Relaxed crystal structures

AgAuSe (C2/m), relaxed in r2SCAN:
{"group": "C2/m", "cell": {"a": 7.725, "b": 6.711, "c": 5.434, "beta": 101.01}, "sites": [["Ag", "4i", 0.0539, 0, 0.2668], ["Au", "4e", 0.25, 0.25, 0], ["Se", "4i", 0.3005, 0, 0.6901]]}

Ag3SnTe3 (R-3), relaxed in r2SCAN:
{"group": "R-3", "cell": {"a": 7.672, "c": 22.837}, "sites": [["Ag", "18f", 0.005, 0.3569, 0.3654], ["Sn", "6c", 0, 0, 0.1667], ["Te", "18f", 0.0031, 0.6761, 0.4257]]}

Ag3SnTe3 (P21/c), relaxed in r2SCAN:
{"group": "P2_1/n", "cell": {"a": 13.175, "b": 7.75, "c": 8.704, "beta": 89.29}, "sites": [["Sn", "4e", -0.0038, -0.0047, 0.164], ["Te", "4e", 0.0151, 0.3462, 0.2427], ["Te", "4e", 0.1634, 0.8083, 0.2704], ["Te", "4e", 0.82, 0.8253, 0.2672], ["Ag", "4e", -0.0148, 0.6678, 0.4342], ["Ag", "4e", 0.1778, 0.1502, 0.4072], ["Ag", "4e", 0.8433, 0.1713, 0.4033]]}

AuSn3Se2 (I4/mmm), relaxed in r2SCAN:
{"group": "I4/mmm", "cell": {"a": 4.141, "c": 17.605}, "sites": [["Au", "2a", 0, 0, 0], ["Sn", "2b", 0, 0, 0.5], ["Sn", "4e", 0, 0, 0.1595], ["Se", "4e", 0, 0, 0.327]]}

AgAuSe4 (P21/m), relaxed in r2SCAN:
{"group": "P2_1/m", "cell": {"a": 4.449, "b": 7.713, "c": 8.526, "beta": 94.81}, "sites": [["Ag", "2e", 0.4747, 0.25, 0.6565], ["Au", "2a", 0, 0, 0], ["Se", "2e", 0.3328, 0.25, 0.9479], ["Se", "2e", 0.4007, 0.25, 0.3494], ["Se", "4f", 0.0735, 0.0072, 0.2937]]}

Ag4TeSe5 (P1), relaxed in r2SCAN:
{"group": "P1", "cell": {"a": 8.912, "b": 6.614, "c": 5.568, "alpha": 63.86, "beta": 64.09, "gamma": 73.22}, "sites": [["Te", "1a", 0.02, 0.993, 0.01], ["Se", "1a", 0.7348, 0.1882, 0.2411], ["Se", "1a", 0.9292, 0.6849, 0.9635], ["Se", "1a", 0.0941, 0.2562, 0.4891], ["Se", "1a", 0.4387, 0.7554, 0.273], ["Se", "1a", 0.4766, 0.6207, 0.7286], ["Ag", "1a", 0.1557, 0.5938, 0.528], ["Ag", "1a", 0.4986, 0.1778, 0.037], ["Ag", "1a", 0.7789, 0.4349, 0.5373], ["Ag", "1a", 0.6942, 0.8469, 0.7327]]}
